Relaxed surfaces of VFe3Al2 (P-3m1)

Miller indices refer to the conventional cell with roughly a = 4.0 Å, c = 4.9 Å. A slab's termination, or an adsorbate's site, needn't be the most stable one. Unless it was free, the lattice is the bulk crystal's, which may come from another functional.

A (0001) slab (24 Al, 36 Fe and 12 V atoms), relaxed in r2SCAN:
72
Lattice="7.0286 0 0 0 8.1802 0 0 0 29.7192" pbc="T T F"
Fe 3.564 2.006 7.567
Fe 0.055 4.132 7.572
Al 6.007 1.884 8.075
Al 2.496 4.257 8.08
Al 5.761 6.225 8.172
Al 2.243 8.09 8.166
Fe 1.223 2.146 8.904
Fe 4.739 3.993 8.911
Fe 4.603 0.08 8.959
Fe 1.092 6.057 8.965
V 3.506 6.14 9.783
V 7.018 8.178 9.779
V 3.527 2.063 9.892
V 0.014 4.075 9.895
Fe 5.868 2.034 10.635
Fe 2.358 4.105 10.642
Fe 5.825 6.151 10.629
Fe 2.305 8.167 10.621
Al 4.664 0.002 11.475
Al 1.189 2.043 11.473
Al 4.709 4.094 11.482
Al 1.157 6.136 11.484
Fe 7.014 0.01 12.294
Fe 3.508 6.127 12.308
Fe 3.525 2.054 12.369
Fe 0.02 4.084 12.383
Al 5.861 2.045 13.192
Al 2.356 4.093 13.202
Al 5.85 6.14 13.177
Al 2.329 8.176 13.167
Fe 4.682 0 14.019
Fe 1.182 2.046 14.03
Fe 4.705 4.093 14.048
Fe 1.176 6.132 14.035
V 0.004 8.179 14.841
V 3.526 2.045 14.86
V 0.021 4.091 14.878
V 3.526 6.135 14.86
Fe 5.871 2.044 15.69
Fe 2.371 4.09 15.701
Fe 5.877 6.139 15.684
Fe 2.347 8.177 15.672
Al 1.191 2.045 16.528
Al 1.202 6.13 16.543
Al 4.697 8.178 16.518
Al 4.724 4.095 16.553
Fe 0.005 0.007 17.337
Fe 3.527 2.037 17.351
Fe 0.038 4.08 17.425
Fe 3.545 6.143 17.411
Al 5.864 2.047 18.247
Al 2.389 4.088 18.244
Al 5.895 6.134 18.236
Al 2.344 8.176 18.238
Fe 1.185 2.057 19.084
Fe 4.748 4.104 19.098
Fe 1.228 6.12 19.09
Fe 4.694 8.165 19.077
V 0.01 0.015 19.824
V 3.526 2.027 19.828
V 0.034 4.093 19.94
V 3.546 6.13 19.937
Fe 2.313 0.097 20.809
Fe 5.83 1.944 20.816
Fe 2.45 4.01 20.761
Fe 5.961 6.213 20.754
Al 1.292 6.046 21.548
Al 1.046 2.206 21.644
Al 4.809 4.18 21.553
Al 4.556 8.014 21.64
Fe 6.998 8.139 22.147
Fe 3.488 2.084 22.153

A (0001) slab (12 Al, 18 Fe and 6 V atoms), relaxed in r2SCAN with the first 12 atoms held:
36
Lattice="4.0901 0 0 0 7.0286 0 0 0 28.866" pbc="T T F"
Fe 0 0.006 12.333
Fe 2.045 3.52 12.333
Al 0 2.344 13.186
Al 2.045 5.858 13.186
Fe 2.045 1.18 14.033
Fe 0 4.695 14.033
V 0 0.012 14.86
V 2.045 3.526 14.86
Fe 0 2.358 15.687
Fe 2.045 5.872 15.687
Al 2.045 1.195 16.533
Al 0 4.709 16.533
Fe 2.045 3.494 7.445
Fe 0 7.008 7.445
Al 0 2.322 8.181
Al 2.045 5.837 8.181
Fe 2.045 1.128 8.868
Fe 0 4.642 8.868
V 2.045 3.504 9.825
V 0 7.018 9.825
Fe 0 2.327 10.638
Fe 2.045 5.841 10.638
Al 2.045 1.17 11.461
Al 0 4.684 11.461
Fe 0 0.019 17.41
Fe 2.045 3.534 17.41
Al 0 2.341 18.222
Al 2.045 5.856 18.222
Fe 2.045 1.163 19.058
Fe 0 4.678 19.058
V 2.045 3.503 20.005
V 0 7.018 20.005
Fe 0 2.3 20.705
Fe 2.045 5.814 20.705
Al 2.045 1.141 21.508
Al 0 4.655 21.508

A (01-12) slab (24 Al, 36 Fe and 12 V atoms), relaxed in r2SCAN:
72
Lattice="8.1321 0 0 -0.0379 8.6953 0 0 0 24.8572" pbc="T T F"
Al 1.751 2.952 7.045
Al 5.817 2.952 7.045
Al 1.791 0.007 7.114
Al 5.857 0.007 7.114
V 1.878 5.862 7.34
V 5.944 5.862 7.34
Fe 3.805 7.281 7.325
Fe 7.871 7.281 7.325
Fe 3.782 1.471 7.411
Fe 7.848 1.471 7.411
Fe 3.78 4.364 7.421
Fe 7.846 4.364 7.421
Fe 2.045 1.435 9.26
Fe 6.111 1.435 9.26
Fe 2.031 4.338 9.271
Fe 6.097 4.338 9.271
Fe 1.975 7.275 9.291
Fe 6.041 7.275 9.291
Al 0.013 2.885 9.445
Al 4.079 2.885 9.445
Al 4.019 5.828 9.407
Al 8.085 5.828 9.407
V 4.007 8.682 9.379
V 8.073 8.682 9.379
Fe 4.054 1.425 11.395
Fe 8.12 1.425 11.395
V 2.019 2.869 11.419
V 6.085 2.869 11.419
Fe 4.042 4.32 11.434
Fe 8.108 4.32 11.434
Al 2.007 5.771 11.407
Al 6.073 5.771 11.407
Fe 4.023 7.234 11.419
Fe 8.089 7.234 11.419
Al 1.981 8.684 11.388
Al 6.047 8.684 11.388
Fe 2.004 1.397 13.438
Fe 6.07 1.397 13.438
Fe 1.984 4.311 13.423
Fe 6.05 4.311 13.423
V 4.007 5.762 13.439
V 8.073 5.762 13.439
Al 4.02 2.859 13.451
Al 8.086 2.859 13.451
Fe 1.973 7.206 13.462
Fe 6.039 7.206 13.462
Al 4.008 8.642 13.47
Al 8.074 8.642 13.47
Al 2.008 2.803 15.45
Al 6.074 2.803 15.45
Al 1.947 5.746 15.412
Al 6.014 5.746 15.412
V 1.981 8.644 15.478
V 6.047 8.644 15.478
Fe 4.051 1.356 15.566
Fe 8.117 1.356 15.566
Fe 3.996 4.292 15.586
Fe 8.062 4.292 15.586
Fe 3.981 7.195 15.597
Fe 8.047 7.195 15.597
Fe 2.246 4.267 17.436
Fe 6.312 4.267 17.436
Fe 2.245 7.16 17.446
Fe 6.311 7.16 17.446
Fe 2.222 1.35 17.532
Fe 6.288 1.35 17.532
V 0.082 2.769 17.518
V 4.148 2.769 17.518
Al 0.169 8.624 17.743
Al 4.235 8.624 17.743
Al 0.209 5.679 17.812
Al 4.275 5.679 17.812

A (11-20) slab (24 Al, 36 Fe and 12 V atoms, net moment 0.2 μB), relaxed in r2SCAN:
72
Lattice="7.0286 0 0 0.0241 10.1061 0 0 0 24.7853" pbc="T T F"
Al 4.787 1.527 7.112
Al 2.254 3.526 7.112
Al 4.798 6.58 7.113
Al 2.267 8.579 7.113
Fe 2.381 1.008 7.347
Fe 0.006 2.527 7.307
Fe 4.66 4.045 7.347
Fe 2.392 6.061 7.349
Fe 0.018 7.58 7.302
Fe 4.672 9.099 7.349
V 7.028 0 7.437
V 0.013 5.053 7.437
Fe 3.52 2.527 9.155
Fe 3.532 7.58 9.155
V 3.514 0 9.334
Fe 5.864 0.81 9.304
Fe 1.177 4.243 9.304
V 3.527 5.053 9.334
Fe 5.875 5.863 9.305
Fe 1.19 9.296 9.305
Al 1.154 1.688 9.404
Al 5.887 3.365 9.404
Al 1.164 6.742 9.404
Al 5.901 8.417 9.404
Al 4.695 1.685 11.341
Al 2.346 3.368 11.341
Al 4.707 6.738 11.342
Al 2.358 8.421 11.342
V 0 0 11.397
Fe 2.354 0.817 11.375
Fe 0.006 2.527 11.426
Fe 4.687 4.236 11.375
V 0.012 5.053 11.397
Fe 2.365 5.87 11.375
Fe 0.018 7.58 11.426
Fe 4.699 9.289 11.375
V 3.514 0 13.388
Fe 5.868 0.817 13.411
Al 1.18 1.685 13.444
Fe 3.52 2.527 13.359
Al 5.86 3.368 13.444
Fe 1.173 4.236 13.411
V 3.526 5.053 13.388
Fe 5.88 5.87 13.41
Al 1.192 6.738 13.444
Fe 3.532 7.58 13.359
Al 5.872 8.421 13.444
Fe 1.185 9.289 13.41
Al 4.666 1.689 15.382
Al 2.374 3.364 15.382
Al 4.68 6.741 15.381
Al 2.385 8.418 15.381
V 0 0 15.451
Fe 2.349 0.81 15.48
Fe 4.692 4.243 15.48
V 0.012 5.053 15.451
Fe 2.362 5.863 15.481
Fe 4.703 9.296 15.481
Fe 0.006 2.527 15.63
Fe 0.018 7.58 15.631
V 3.515 0 17.348
V 3.525 5.053 17.348
Fe 5.895 1.007 17.436
Fe 1.146 4.046 17.436
Fe 5.907 6.061 17.438
Fe 1.158 9.098 17.438
Fe 3.52 2.527 17.484
Fe 3.532 7.58 17.478
Al 1.272 1.527 17.673
Al 5.769 3.526 17.673
Al 1.284 6.58 17.673
Al 5.78 8.579 17.673

A (10-11) slab (8 Al, 12 Fe and 4 V atoms, net moment 4.8 μB), relaxed in r2SCAN with the first 12 atoms held:
24
Lattice="4.0901 0 0 2.0451 6.1619 0 0 0 24.6687" pbc="T T F"
Fe 2.045 0.064 10.172
Fe 4.09 2.13 10.181
Fe 2.045 4.16 10.162
Al 4.09 0.09 11.625
V 2.045 2.139 11.613
Al 4.09 4.189 11.6
Fe 4.09 2.149 13.044
Fe 2.045 0.119 13.063
Fe 2.045 4.215 13.053
V 4.09 0.128 14.494
Al 2.045 2.177 14.482
Al 4.09 4.241 14.507
Fe 4.09 2.434 7.146
Fe 4.09 5.854 7.148
Fe 2.045 4.149 7.173
Al 4.09 0.074 8.662
Al 2.045 2.061 8.68
V 4.09 4.14 8.811
Fe 2.045 0.101 15.976
Fe 4.09 2.239 15.994
Fe 2.045 4.246 16.04
V 4.09 4.282 17.346
Al 4.09 0.205 17.404
Al 2.045 2.133 17.415

A (11-22) slab (28 Al, 42 Fe and 14 V atoms), relaxed in r2SCAN:
84
Lattice="7.0286 0 0 0.0241 13.0019 0 0 0 25.1711" pbc="T T F"
Al 2.393 2.637 7.407
Fe 6.067 5.89 7.402
Al 2.406 9.138 7.407
Fe 6.079 12.391 7.402
Fe 0.095 1.713 7.735
Fe 0.107 8.214 7.735
V 3.704 5.247 7.966
V 3.716 11.748 7.966
Fe 1.173 4.628 8.246
Fe 1.185 11.129 8.246
Al 4.676 1.317 8.32
Al 4.688 7.818 8.32
Fe 2.329 0.587 8.834
Al 5.909 3.802 8.79
Fe 2.341 7.088 8.834
Al 5.921 10.303 8.79
Fe 3.567 3.281 9.396
Fe 3.579 9.782 9.396
V 0.034 0.013 9.479
V 0.046 6.514 9.479
Al 1.217 2.582 9.94
Fe 4.709 5.838 9.906
Al 1.229 9.083 9.94
Fe 4.721 12.339 9.906
Fe 5.877 1.93 10.47
Al 2.341 5.181 10.453
Fe 5.889 8.431 10.47
Al 2.353 11.682 10.453
V 3.523 1.288 10.981
Fe 7.024 4.509 10.972
V 3.535 7.789 10.981
Fe 7.036 11.01 10.972
Fe 1.196 0.651 11.527
Al 4.69 3.854 11.523
Fe 1.209 7.152 11.527
Al 4.702 10.355 11.523
Fe 2.345 3.224 12.083
Al 5.877 6.485 12.066
Fe 2.357 9.725 12.083
Al 5.889 12.986 12.066
V 7.029 2.573 12.586
Fe 3.52 5.824 12.586
V 7.041 9.074 12.586
Fe 3.532 12.325 12.586
Fe 4.684 1.922 13.088
Al 1.163 5.162 13.105
Fe 4.696 8.423 13.088
Al 1.175 11.663 13.105
Al 2.338 1.292 13.648
Fe 5.832 4.495 13.645
Al 2.35 7.793 13.648
Fe 5.844 10.996 13.645
Fe 0.005 0.637 14.199
V 3.506 3.859 14.19
Fe 0.017 7.138 14.199
V 3.518 10.36 14.19
Fe 1.152 3.217 14.701
Al 4.7 6.467 14.718
Fe 1.164 9.718 14.701
Al 4.712 12.968 14.718
Al 5.812 2.565 15.231
Al 5.824 9.066 15.231
Fe 2.332 5.809 15.265
Fe 2.344 12.31 15.265
V 6.995 5.134 15.692
V 7.007 11.635 15.692
Fe 3.462 1.865 15.775
Fe 3.474 8.366 15.775
Fe 4.699 4.559 16.338
Fe 4.711 11.06 16.338
Al 1.12 1.345 16.381
Al 1.132 7.846 16.381
Fe 5.856 0.519 16.925
Al 2.353 3.829 16.851
Fe 5.868 7.02 16.925
Al 2.365 10.33 16.851
V 3.337 6.401 17.205
V 3.349 12.902 17.205
Fe 6.933 3.434 17.436
Fe 6.946 9.935 17.436
Al 4.635 2.509 17.764
Fe 0.974 5.758 17.77
Al 4.647 9.01 17.764
Fe 0.986 12.259 17.77
